Relaxed surfaces of Cu3Rh8 (R-3m)

Miller indices refer to the conventional cell with roughly a = 2.7 Å, c = 71.1 Å. A slab's termination, or an adsorbate's site, needn't be the most stable one. Unless it was free, the lattice is the bulk crystal's, which may come from another functional.

A (0001) slab (Cu3Rh8), relaxed in RPBE:
11
Lattice="2.7132 0 0 -1.3566 2.3497 0 0 0 36.2882" pbc="T T F"
Cu 0 0 7.202
Rh 1.357 0.783 9.345
Rh 0 1.566 11.549
Rh 0 0 13.772
Rh 1.357 0.783 15.98
Cu 0 1.566 18.144
Rh 0 0 20.308
Rh 1.357 0.783 22.516
Rh 0 1.566 24.739
Rh 0 0 26.944
Cu 1.357 0.783 29.086

A (0001) slab with CO added as an adsorbate (CCu12ORh32), relaxed in RPBE with the first 36 atoms held:
46
Lattice="5.4264 0 0 -2.7132 4.6994 0 0 0 36.2882" pbc="T T F"
Cu 0 0 5.952
Cu 2.713 0 5.952
Cu -1.357 2.35 5.952
Cu 1.357 2.35 5.952
Rh 1.357 0.783 8.095
Rh 4.07 0.783 8.095
Rh 0 3.133 8.095
Rh 2.713 3.133 8.095
Rh 0 1.566 10.299
Rh 2.713 1.566 10.299
Rh -1.357 3.916 10.299
Rh 1.357 3.916 10.299
Rh 0 0 12.522
Rh 2.713 0 12.522
Rh -1.357 2.35 12.522
Rh 1.357 2.35 12.522
Rh 1.357 0.783 14.73
Rh 4.07 0.783 14.73
Rh 0 3.133 14.73
Rh 2.713 3.133 14.73
Cu 0 1.566 16.894
Cu 2.713 1.566 16.894
Cu -1.357 3.916 16.894
Cu 1.357 3.916 16.894
Rh 0 0 19.058
Rh 2.713 0 19.058
Rh -1.357 2.35 19.058
Rh 1.357 2.35 19.058
Rh 1.357 0.783 21.266
Rh 4.07 0.783 21.266
Rh 0 3.133 21.266
Rh 2.713 3.133 21.266
Rh 0 1.566 23.489
Rh 2.713 1.566 23.489
Rh -1.357 3.916 23.489
Rh 1.357 3.916 23.489
Rh 0.001 0.001 25.686
Rh 2.713 0.001 25.686
Rh -1.356 2.352 25.686
Rh 1.357 2.351 25.783
Cu 4.07 0.784 27.796
Cu 1.357 0.758 27.897
Cu -0.024 3.148 27.897
Cu 2.738 3.149 27.897
C -1.357 3.917 29.272
O -1.356 3.919 30.453

A (0001) slab with CO added as an adsorbate (CCu12ORh32), relaxed in RPBE with the first 36 atoms held:
46
Lattice="5.4264 0 0 -2.7132 4.6994 0 0 0 36.2882" pbc="T T F"
Cu 0 0 5.952
Cu 2.713 0 5.952
Cu -1.357 2.35 5.952
Cu 1.357 2.35 5.952
Rh 1.357 0.783 8.095
Rh 4.07 0.783 8.095
Rh 0 3.133 8.095
Rh 2.713 3.133 8.095
Rh 0 1.566 10.299
Rh 2.713 1.566 10.299
Rh -1.357 3.916 10.299
Rh 1.357 3.916 10.299
Rh 0 0 12.522
Rh 2.713 0 12.522
Rh -1.357 2.35 12.522
Rh 1.357 2.35 12.522
Rh 1.357 0.783 14.73
Rh 4.07 0.783 14.73
Rh 0 3.133 14.73
Rh 2.713 3.133 14.73
Cu 0 1.566 16.894
Cu 2.713 1.566 16.894
Cu -1.357 3.916 16.894
Cu 1.357 3.916 16.894
Rh 0 0 19.058
Rh 2.713 0 19.058
Rh -1.357 2.35 19.058
Rh 1.357 2.35 19.058
Rh 1.357 0.783 21.266
Rh 4.07 0.783 21.266
Rh 0 3.133 21.266
Rh 2.713 3.133 21.266
Rh 0 1.566 23.489
Rh 2.713 1.566 23.489
Rh -1.357 3.916 23.489
Rh 1.357 3.916 23.489
Rh -0.001 0.002 25.644
Rh 2.712 0.005 25.733
Rh 1.359 2.35 25.733
Rh 4.066 2.35 25.733
Cu 0.001 3.135 27.84
Cu 1.327 0.769 27.883
Cu 4.098 0.768 27.882
Cu 2.712 3.17 27.883
C 0.005 0.005 29.275
O 0 0.008 30.455
